Relaxed structures: Pm-3m ScAl3(100) on I4/m Hf5Te4(110)

8 cells of ScAl3(100) on 5 of Hf5Te4(110), with [012] along [1-13]; the film is strained by +3.4% and +3.3% in the plane and −2.1% along its normal. The learned potential PET-MAD placed the film on the substrate, for up to three pairs of terminations. DFT then relaxed up to 6 Å on each side of the interface, with the rest of the substrate held and the rest of the film rigid, and the same atoms of each slab alone.

The interface (72 Al, 50 Hf, 24 Sc and 40 Te atoms), relaxed in r2SCAN+rVV10:
186
Lattice="5.6602 7.5406 0 -13.2071 7.5406 0 0 0 38.4" pbc="T T F"
Te -9.435 5.839 6.685
Te -5.662 5.839 6.685
Te -1.888 5.839 6.685
Te 1.885 5.839 6.685
Te -7.548 13.38 6.685
Hf -11.324 7.97 7.103
Hf -7.551 7.97 7.103
Hf -3.777 7.97 7.103
Hf -0.004 7.97 7.103
Hf 3.77 7.97 7.103
Te -3.774 2.562 7.404
Te -0.001 2.562 7.404
Te -9.434 10.103 7.404
Te -5.661 10.103 7.404
Te -1.887 10.103 7.404
Hf -7.547 5.094 8.787
Hf -3.773 5.094 8.787
Hf 0 5.094 8.787
Hf 3.773 5.094 8.787
Hf -5.66 12.634 8.787
Hf -9.438 7.534 9.296
Hf -5.664 7.534 9.296
Hf -1.891 7.534 9.296
Hf 1.883 7.534 9.296
Hf 5.656 7.534 9.296
Hf -1.887 2.426 9.655
Hf -11.32 9.966 9.655
Hf -7.547 9.966 9.655
Hf -3.773 9.966 9.655
Hf 0 9.966 9.655
Te -5.66 5.004 11.008
Te -1.887 5.004 11.008
Te 1.887 5.004 11.008
Te -7.547 12.544 11.008
Te -3.773 12.544 11.008
Hf -11.32 7.104 11.674
Hf -7.547 7.104 11.674
Hf -3.773 7.104 11.674
Hf 0 7.104 11.674
Hf 3.773 7.104 11.674
Te 0 1.761 11.783
Te -9.434 9.302 11.783
Te -5.66 9.302 11.783
Te -1.887 9.302 11.783
Te 1.887 9.302 11.783
Te -7.547 5.779 14.25
Te -3.773 5.779 14.25
Te 0 5.779 14.25
Te 3.773 5.779 14.25
Te -5.66 13.32 14.25
Hf 0 0.436 14.359
Hf -9.434 7.977 14.359
Hf -5.66 7.977 14.359
Hf -1.887 7.977 14.359
Hf 1.887 7.977 14.359
Te -3.768 10.092 14.921
Te -1.895 2.527 14.964
Te 1.885 2.555 14.989
Te -7.547 10.098 14.995
Te 0.005 10.079 15.017
Hf -5.662 5.12 16.332
Hf -1.918 5.072 16.334
Hf -3.73 12.649 16.326
Hf 1.882 5.135 16.384
Hf -7.548 12.674 16.388
Hf -3.79 7.537 16.801
Hf -0.07 7.53 16.774
Hf 3.772 7.536 16.796
Hf -11.256 7.56 16.776
Hf -7.518 7.565 16.798
Hf -0.026 2.451 17.15
Hf -5.586 10.004 17.129
Hf -3.739 2.438 17.194
Hf -1.963 10.014 17.157
Hf -9.453 10.078 17.166
Te -7.526 5.046 18.523
Te -5.566 12.528 18.523
Te -3.819 4.995 18.552
Te -0.062 4.982 18.555
Te 3.778 5.093 18.627
Hf -1.969 7.076 19.229
Te -7.473 9.372 19.175
Te -0.065 9.378 19.185
Te -1.84 1.644 19.322
Hf 1.686 7.122 19.261
Hf -9.404 7.188 19.257
Te -11.331 9.417 19.267
Te -3.815 9.373 19.317
Hf -7.304 14.58 19.296
Hf -5.67 7.036 19.618
Al -4.83 5.004 21.614
Al -7.791 6.2 21.625
Al -1.921 4.375 21.696
Al -0.775 6.872 21.737
Al -3.604 7.585 21.683
Al -8.338 12.869 21.664
Al 1.856 5.959 21.816
Al -10.653 6.993 21.757
Al 2.582 8.619 21.814
Al -6.666 8.872 21.794
Al -9.534 9.488 21.812
Al -2.954 10.748 21.831
Al -5.756 11.738 21.838
Al -0.059 0.404 21.925
Al 0.922 3.16 21.86
Al -0.095 9.798 21.876
Al -1.059 2.241 23.691
Sc -3.833 3.226 23.727
Al 2.794 4.119 23.697
Al -6.679 4.152 23.728
Sc -5.708 6.935 23.711
Al -4.784 9.779 23.719
Sc -7.644 10.717 23.749
Al -2.852 5.993 23.808
Al -8.573 7.873 23.797
Al 0.858 7.854 23.81
Sc -1.986 8.813 23.774
Sc -3.823 12.637 23.785
Al -6.662 13.576 23.836
Sc -0.044 5.034 23.859
Sc 3.71 6.935 23.88
Sc -11.397 8.854 23.922
Al -0.08 0.361 25.837
Al 0.864 3.184 25.829
Al -1.967 4.117 25.804
Al -4.778 5.072 25.776
Al -7.593 6.002 25.788
Al 1.818 5.992 25.83
Al -10.434 6.937 25.82
Al -1.018 6.955 25.803
Al -3.86 7.895 25.782
Al -6.677 8.82 25.772
Al 2.76 8.861 25.791
Al -9.485 9.788 25.815
Al -0.076 9.796 25.764
Al -2.901 10.723 25.784
Al -5.719 11.643 25.773
Al -8.557 12.581 25.803
Al -1.012 2.236 27.822
Sc -3.842 3.179 27.817
Al -6.673 4.121 27.822
Al 2.761 4.121 27.822
Sc -0.068 5.064 27.817
Al -2.899 6.006 27.822
Sc -5.729 6.949 27.817
Sc 3.705 6.949 27.817
Al -8.559 7.892 27.822
Al 0.874 7.892 27.822
Sc -11.389 8.834 27.817
Sc -1.955 8.834 27.817
Al -4.786 9.777 27.822
Sc -7.615 10.719 27.817
Sc -3.842 12.604 27.817
Al -6.673 13.547 27.822
Al -0.068 0.356 29.855
Al 0.875 3.182 29.856
Al -1.955 4.127 29.855
Al -4.785 5.067 29.856
Al -7.615 6.012 29.855
Al 1.818 6.012 29.855
Al -10.445 6.952 29.856
Al -1.011 6.952 29.856
Al -3.842 7.897 29.855
Al -6.671 8.837 29.856
Al 2.762 8.837 29.856
Al -9.502 9.782 29.855
Al -0.068 9.782 29.855
Al -2.898 10.723 29.856
Al -5.729 11.667 29.855
Al -8.558 12.608 29.856
Al -1.011 2.239 31.802
Sc -3.843 3.181 31.824
Al -6.671 4.124 31.802
Al 2.763 4.124 31.802
Sc -0.07 5.067 31.824
Al -2.897 6.009 31.802
Sc -5.73 6.952 31.824
Sc 3.704 6.952 31.824
Al -8.558 7.894 31.802
Al 0.876 7.894 31.802
Sc -11.39 8.837 31.824
Sc -1.956 8.837 31.824
Al -4.784 9.78 31.802
Sc -7.617 10.722 31.824
Sc -3.843 12.607 31.824
Al -6.671 13.55 31.802

The strained slab of Pm-3m ScAl3(100) alone (72 Al and 24 Sc atoms), relaxed in r2SCAN+rVV10:
96
Lattice="5.6602 7.5406 0 -13.2071 7.5406 0 0 0 23.04" pbc="T T F"
Al -0.069 0.353 6.416
Al 0.875 3.18 6.415
Al -1.956 4.123 6.416
Al -4.786 5.065 6.415
Al -7.616 6.008 6.416
Al 1.817 6.008 6.416
Al -10.446 6.95 6.415
Al -1.012 6.95 6.415
Al -3.843 7.894 6.416
Al -6.672 8.835 6.415
Al 2.761 8.835 6.415
Al -9.503 9.779 6.416
Al -0.069 9.779 6.416
Al -2.899 10.72 6.415
Al -5.729 11.664 6.416
Al -8.559 12.606 6.415
Al -1.012 2.237 8.433
Al -6.673 4.123 8.433
Al 2.761 4.123 8.433
Al -2.899 6.008 8.433
Al -8.559 7.893 8.433
Al 0.874 7.893 8.433
Al -4.786 9.778 8.433
Al -6.673 13.548 8.433
Sc -3.842 3.18 8.497
Sc -0.069 5.065 8.497
Sc -5.729 6.95 8.497
Sc 3.704 6.95 8.497
Sc -11.389 8.835 8.497
Sc -1.956 8.835 8.497
Sc -7.616 10.721 8.497
Sc -3.842 12.606 8.497
Al -0.069 0.352 10.498
Al 0.875 3.18 10.494
Al -1.956 4.123 10.498
Al -4.786 5.065 10.494
Al -7.616 6.008 10.498
Al 1.818 6.008 10.498
Al -10.446 6.95 10.494
Al -1.012 6.95 10.494
Al -3.843 7.893 10.498
Al -6.672 8.835 10.494
Al 2.761 8.835 10.494
Al -9.503 9.778 10.498
Al -0.069 9.778 10.498
Al -2.899 10.721 10.494
Al -5.729 11.663 10.498
Al -8.559 12.606 10.494
Al -1.013 2.238 12.527
Sc -3.842 3.18 12.521
Al -6.673 4.123 12.527
Al 2.761 4.123 12.527
Sc -0.069 5.065 12.521
Al -2.899 6.008 12.527
Sc -5.729 6.95 12.521
Sc 3.705 6.95 12.521
Al -8.56 7.893 12.527
Al 0.874 7.893 12.527
Sc -11.389 8.835 12.521
Sc -1.955 8.835 12.521
Al -4.786 9.778 12.527
Sc -7.616 10.721 12.521
Sc -3.842 12.606 12.521
Al -6.673 13.549 12.527
Al -0.069 0.358 14.56
Al 0.875 3.183 14.561
Al -1.955 4.128 14.56
Al -4.785 5.069 14.561
Al -7.616 6.013 14.56
Al 1.818 6.013 14.56
Al -10.445 6.954 14.561
Al -1.012 6.954 14.561
Al -3.842 7.898 14.56
Al -6.672 8.839 14.561
Al 2.762 8.839 14.561
Al -9.502 9.784 14.56
Al -0.069 9.784 14.56
Al -2.898 10.724 14.561
Al -5.729 11.669 14.56
Al -8.559 12.609 14.561
Al -1.011 2.24 16.506
Sc -3.844 3.183 16.529
Al -6.671 4.125 16.506
Al 2.762 4.125 16.506
Sc -0.07 5.068 16.529
Al -2.898 6.011 16.506
Sc -5.73 6.953 16.529
Sc 3.703 6.953 16.529
Al -8.558 7.896 16.506
Al 0.876 7.896 16.506
Sc -11.39 8.838 16.529
Sc -1.957 8.838 16.529
Al -4.785 9.781 16.506
Sc -7.617 10.723 16.529
Sc -3.843 12.609 16.529
Al -6.671 13.551 16.506

The interface (72 Al, 50 Hf, 24 Sc and 40 Te atoms), relaxed in r2SCAN+rVV10:
186
Lattice="5.6602 7.5406 0 -13.2071 7.5406 0 0 0 38.4" pbc="T T F"
Te -9.435 5.839 6.681
Te -5.662 5.839 6.681
Te -1.888 5.839 6.681
Te 1.885 5.839 6.681
Te -7.548 13.38 6.681
Hf -11.324 7.97 7.099
Hf -7.551 7.97 7.099
Hf -3.777 7.97 7.099
Hf -0.004 7.97 7.099
Hf 3.77 7.97 7.099
Te -3.774 2.562 7.4
Te -0.001 2.562 7.4
Te -9.434 10.103 7.4
Te -5.661 10.103 7.4
Te -1.887 10.103 7.4
Hf -7.547 5.094 8.783
Hf -3.773 5.094 8.783
Hf 0 5.094 8.783
Hf 3.773 5.094 8.783
Hf -5.66 12.634 8.783
Hf -9.438 7.534 9.292
Hf -5.664 7.534 9.292
Hf -1.891 7.534 9.292
Hf 1.883 7.534 9.292
Hf 5.656 7.534 9.292
Hf -1.887 2.426 9.651
Hf -11.32 9.966 9.651
Hf -7.547 9.966 9.651
Hf -3.773 9.966 9.651
Hf 0 9.966 9.651
Te -5.66 5.004 11.003
Te -1.887 5.004 11.003
Te 1.887 5.004 11.003
Te -7.547 12.544 11.003
Te -3.773 12.544 11.003
Hf -11.32 7.104 11.67
Hf -7.547 7.104 11.67
Hf -3.773 7.104 11.67
Hf 0 7.104 11.67
Hf 3.773 7.104 11.67
Te 0 1.761 11.779
Te -9.434 9.302 11.779
Te -5.66 9.302 11.779
Te -1.887 9.302 11.779
Te 1.887 9.302 11.779
Te -7.547 5.779 14.246
Te -3.773 5.779 14.246
Te 0 5.779 14.246
Te 3.773 5.779 14.246
Te -5.66 13.32 14.246
Hf 0 0.436 14.355
Hf -9.434 7.977 14.355
Hf -5.66 7.977 14.355
Hf -1.887 7.977 14.355
Hf 1.887 7.977 14.355
Te -7.576 10.098 14.935
Te 0.018 10.075 14.932
Te 1.865 2.565 14.956
Te -3.734 10.086 14.961
Te -1.898 2.534 15.101
Hf -5.672 5.084 16.339
Hf -7.582 12.659 16.336
Hf -3.705 12.656 16.29
Hf -1.969 5.122 16.446
Hf 1.925 5.134 16.411
Hf -0.036 7.519 16.789
Hf 3.812 7.533 16.806
Hf -11.296 7.598 16.768
Hf -7.543 7.563 16.761
Hf -3.815 7.554 16.799
Hf -5.669 10.045 17.068
Hf -9.471 10.109 17.131
Hf -3.924 2.429 17.226
Hf 0.091 2.494 17.224
Hf -1.803 9.992 17.159
Te -5.602 12.573 18.399
Te -7.54 5.002 18.549
Te -0.028 5.055 18.633
Te -3.953 4.94 18.679
Te -9.341 12.639 18.678
Te -7.583 9.456 19.125
Te -1.838 1.739 19.204
Hf -9.38 7.1 19.151
Hf -5.696 7.241 19.236
Te -3.815 9.536 19.183
Hf -2.197 7.071 19.264
Hf 1.892 7.096 19.252
Hf -7.286 14.676 19.296
Te -0.113 9.16 19.387
Te -11.168 9.422 19.369
Sc 0.886 3.98 21.584
Sc -2.971 11.474 21.593
Sc -4.769 5.721 21.728
Al -7.679 6.775 21.673
Al -3.857 8.409 21.74
Al -5.866 12.55 21.659
Sc -8.745 13.304 21.71
Sc -3.044 1.985 21.766
Al -1.948 4.977 21.755
Sc -10.611 7.762 21.831
Sc -6.749 9.579 21.792
Al -0.198 0.984 21.919
Sc -0.921 7.731 21.887
Al 1.779 6.746 21.992
Al -9.56 10.505 21.966
Al -0.148 10.575 22.044
Al -1.057 3.001 23.677
Al -3.817 3.958 23.747
Al -6.814 4.955 23.703
Al -9.595 5.793 23.698
Al -5.792 7.654 23.726
Al -2.076 9.587 23.725
Al -4.819 10.522 23.662
Al -7.665 11.49 23.747
Al 2.67 4.856 23.783
Al -0.122 5.757 23.769
Al -2.94 6.713 23.778
Al 3.645 7.68 23.799
Al -8.614 8.576 23.755
Al 0.848 8.636 23.839
Al -11.518 9.596 23.763
Al -6.778 14.258 23.788
Sc -6.723 9.574 25.749
Al -0.142 10.533 25.741
Al -0.142 1.087 25.771
Sc -2.95 2.056 25.791
Sc 0.797 3.908 25.804
Al -2.01 4.866 25.794
Sc -4.859 5.799 25.777
Al -7.69 6.748 25.783
Al 1.754 6.738 25.805
Sc -10.514 7.686 25.783
Sc -1.081 7.695 25.784
Al -3.916 8.623 25.762
Al -9.572 10.51 25.758
Sc -2.984 11.463 25.754
Al -5.794 12.411 25.772
Sc -8.63 13.333 25.813
Al -1.08 2.98 27.804
Al -3.911 3.917 27.804
Al -6.74 4.865 27.804
Al 2.693 4.865 27.804
Al -9.572 5.802 27.804
Al -0.138 5.802 27.804
Al -2.967 6.75 27.804
Al -5.798 7.687 27.804
Al 3.636 7.687 27.804
Al -8.627 8.635 27.804
Al 0.807 8.635 27.804
Al -11.458 9.572 27.804
Al -2.025 9.572 27.804
Al -4.854 10.52 27.804
Al -7.685 11.457 27.804
Al -6.74 14.291 27.804
Sc -2.968 2.032 29.787
Sc 0.805 3.917 29.787
Sc -4.855 5.803 29.787
Sc -10.515 7.688 29.787
Sc -1.082 7.688 29.787
Sc -6.742 9.573 29.787
Sc -2.968 11.458 29.787
Sc -8.629 13.343 29.787
Al -0.138 1.091 29.852
Al -2.025 4.861 29.852
Al -7.685 6.746 29.852
Al 1.748 6.747 29.852
Al -3.912 8.632 29.852
Al -9.572 10.517 29.852
Al -0.138 10.517 29.852
Al -5.799 12.402 29.852
Al -1.081 2.981 31.819
Al -3.909 3.919 31.82
Al -6.741 4.866 31.819
Al 2.692 4.866 31.819
Al -9.569 5.804 31.82
Al -0.135 5.804 31.82
Al -2.968 6.751 31.819
Al -5.795 7.689 31.82
Al 3.638 7.689 31.82
Al -8.628 8.636 31.819
Al 0.806 8.636 31.819
Al -11.455 9.574 31.82
Al -2.022 9.574 31.82
Al -4.855 10.521 31.819
Al -7.682 11.459 31.82
Al -6.741 14.291 31.819

The strained slab of Pm-3m ScAl3(100) alone (72 Al and 24 Sc atoms), relaxed in r2SCAN+rVV10:
96
Lattice="5.6602 7.5406 0 -13.2071 7.5406 0 0 0 23.04" pbc="T T F"
Al -0.146 1.105 6.531
Sc -2.977 2.047 6.454
Sc 0.797 3.933 6.454
Al -2.033 4.875 6.531
Sc -4.864 5.818 6.454
Al -7.693 6.76 6.531
Al 1.74 6.76 6.531
Sc -10.524 7.703 6.454
Sc -1.09 7.703 6.454
Al -3.92 8.645 6.531
Sc -6.75 9.588 6.454
Al -9.58 10.53 6.531
Al -0.146 10.53 6.531
Sc -2.977 11.473 6.453
Al -5.807 12.415 6.531
Sc -8.637 13.358 6.453
Al -1.09 2.989 8.437
Al -3.92 3.932 8.442
Al -6.75 4.874 8.437
Al 2.684 4.874 8.437
Al -9.58 5.817 8.442
Al -0.147 5.817 8.442
Al -2.976 6.759 8.437
Al -5.807 7.702 8.442
Al 3.627 7.702 8.442
Al -8.637 8.645 8.437
Al 0.797 8.645 8.437
Al -11.467 9.588 8.442
Al -2.033 9.588 8.442
Al -4.863 10.53 8.437
Al -7.694 11.473 8.442
Al -6.75 14.3 8.437
Al -0.147 1.103 10.489
Sc -2.976 2.046 10.482
Sc 0.797 3.931 10.482
Al -2.033 4.874 10.489
Sc -4.863 5.816 10.482
Al -7.694 6.759 10.489
Al 1.74 6.759 10.489
Sc -10.523 7.702 10.482
Sc -1.089 7.702 10.482
Al -3.92 8.644 10.489
Sc -6.75 9.587 10.482
Al -9.58 10.529 10.489
Al -0.147 10.529 10.489
Sc -2.976 11.472 10.482
Al -5.807 12.414 10.489
Sc -8.636 13.357 10.482
Al -1.089 2.991 12.512
Al -3.921 3.928 12.512
Al -6.75 4.876 12.512
Al 2.684 4.876 12.512
Al -9.581 5.813 12.512
Al -0.147 5.813 12.512
Al -2.976 6.761 12.512
Al -5.807 7.698 12.512
Al 3.626 7.698 12.512
Al -8.636 8.646 12.512
Al 0.797 8.646 12.512
Al -11.468 9.584 12.512
Al -2.034 9.584 12.512
Al -4.863 10.532 12.512
Al -7.694 11.469 12.512
Al -6.75 14.302 12.512
Sc -2.978 2.043 14.495
Sc 0.796 3.929 14.495
Sc -4.865 5.814 14.495
Sc -10.525 7.699 14.495
Sc -1.091 7.699 14.495
Sc -6.751 9.584 14.495
Sc -2.978 11.469 14.495
Sc -8.638 13.354 14.495
Al -0.148 1.102 14.56
Al -2.034 4.872 14.56
Al -7.695 6.758 14.56
Al 1.739 6.758 14.56
Al -3.921 8.643 14.56
Al -9.581 10.528 14.56
Al -0.148 10.528 14.56
Al -5.808 12.413 14.56
Al -1.091 2.992 16.527
Al -3.918 3.93 16.528
Al -6.751 4.877 16.527
Al 2.683 4.877 16.527
Al -9.578 5.815 16.528
Al -0.144 5.815 16.528
Al -2.977 6.762 16.527
Al -5.805 7.7 16.528
Al 3.629 7.7 16.528
Al -8.637 8.647 16.527
Al 0.796 8.647 16.527
Al -11.465 9.585 16.528
Al -2.031 9.585 16.528
Al -4.864 10.532 16.527
Al -7.691 11.471 16.528
Al -6.751 14.303 16.527
